Relaxed structures: InP/In0.5625Ga0.4375As0.8125P0.1875 on In0.5625Ga0.4375As0.8125P0.1875(001)

Each layer is strained to the substrate's lattice, and an alloy is one quasirandom cell.

Bulk In0.5625Ga0.4375As0.8125P0.1875, strained in its (001) plane (13 As, 7 Ga, 9 In and 3 P atoms), relaxed in r2SCAN+rVV10:
32
Lattice="8.283 0 0 0 8.283 0 0 0 11.7035" pbc="T T T"
In 4.212 0.04 0.726
In 8.197 0.057 0.74
Ga 4.195 4.101 0.654
In 8.241 4.106 0.675
As 2.18 4.131 2.055
As 2.069 0.008 2.211
As 6.11 4.027 2.183
P 6.195 0.126 2.33
In 2.132 2.122 3.727
Ga 6.149 2.086 3.692
In 2.09 6.159 3.693
In 6.191 6.208 3.651
P 4.265 2.157 5.148
As 8.164 2.159 5.115
As 8.267 6.117 5.234
As 4.156 6.126 5.266
In 4.22 0.077 6.632
Ga 4.193 4.061 6.587
Ga 8.236 4.097 6.613
In 8.203 0.033 6.67
As 2.079 4.025 7.923
As 6.206 4.129 8.044
As 2.09 0.104 8.112
P 6.187 0.001 8.225
Ga 6.2 2.065 9.449
Ga 2.089 2.113 9.473
In 2.096 6.162 9.482
Ga 6.188 6.211 9.454
As 8.275 2.072 10.775
As 4.156 2.156 10.856
As 8.164 6.231 10.889
As 4.263 6.127 10.973

A superlattice of the two layers (19 As, 9 Ga, 39 In and 29 P atoms), relaxed in r2SCAN:
96
Lattice="8.283 0 0 0 8.283 0 0 0 35.3058" pbc="T T T"
In 8.272 0.024 0.754
In 4.162 0.058 0.769
In 4.176 4.074 0.757
In 8.257 4.112 0.784
P 2.072 0.029 2.22
P 2.081 4.112 2.213
P 6.22 0.011 2.256
P 6.208 4.128 2.274
In 2.07 2.072 3.729
In 6.218 2.064 3.747
In 2.081 6.21 3.67
In 6.208 6.217 3.72
P 0.007 2.071 5.207
P 4.139 2.07 5.204
P 0.015 6.212 5.168
P 4.131 6.214 5.183
In 4.14 4.147 6.668
In 0.004 4.151 6.661
In 0.006 8.273 6.661
In 4.139 8.279 6.668
P 2.069 -0.001 8.139
P 2.068 4.145 8.141
P 6.217 4.146 8.137
P 6.217 8.282 8.135
In 2.066 2.071 9.611
In 6.218 2.071 9.612
In 2.066 6.215 9.611
In 6.217 6.215 9.613
P 0.004 2.065 11.098
P 4.139 2.074 11.08
P 0.002 6.223 11.092
P 4.139 6.214 11.073
In 4.13 4.149 12.549
In 4.137 8.281 12.544
In 0.009 4.148 12.557
In 0.005 8.282 12.588
P 2.072 4.16 14.043
P 6.208 4.152 14.004
P 6.189 8.281 14.033
P 2.093 8.272 14.052
In 2.093 2.077 15.499
In 6.186 2.089 15.474
In 6.192 6.202 15.497
In 2.088 6.213 15.555
P 8.27 2.053 16.909
P 4.15 2.156 17.002
P 4.17 6.133 17.047
P 8.254 6.245 16.974
Ga 4.161 4.125 18.344
In 4.193 0.023 18.435
In 8.261 4.12 18.359
In 8.211 0.042 18.452
As 6.107 4.049 19.842
As 2.173 4.129 19.768
As 2.068 0.009 19.931
P 6.193 0.112 20.011
Ga 6.145 2.092 21.347
In 6.19 6.206 21.337
In 2.129 2.124 21.429
In 2.087 6.156 21.394
P 4.273 2.157 22.821
As 8.153 2.16 22.788
As 8.262 6.116 22.918
As 4.159 6.126 22.951
In 8.204 0.035 24.342
In 4.22 0.078 24.308
Ga 4.197 4.058 24.257
Ga 8.231 4.094 24.287
As 2.079 4.024 25.584
As 6.206 4.128 25.708
As 2.089 0.105 25.786
P 6.19 0 25.895
Ga 2.087 2.121 27.136
Ga 6.202 2.068 27.106
In 2.096 6.154 27.146
Ga 6.192 6.207 27.114
As 8.272 2.087 28.431
As 4.159 2.164 28.507
As 4.267 6.112 28.627
As 8.163 6.214 28.55
In 4.211 0.038 30.049
Ga 4.202 4.094 30.026
In 8.196 0.059 30.068
In 8.231 4.101 30.062
As 2.184 4.123 31.421
As 2.07 0.005 31.515
P 6.193 0.128 31.643
As 6.103 4.018 31.582
In 2.096 6.18 33.017
In 6.189 6.243 32.991
Ga 6.141 2.038 33.063
In 2.136 2.089 33.06
As 8.185 2.084 34.45
P 4.243 2.059 34.501
As 8.277 6.195 34.54
As 4.15 6.213 34.59
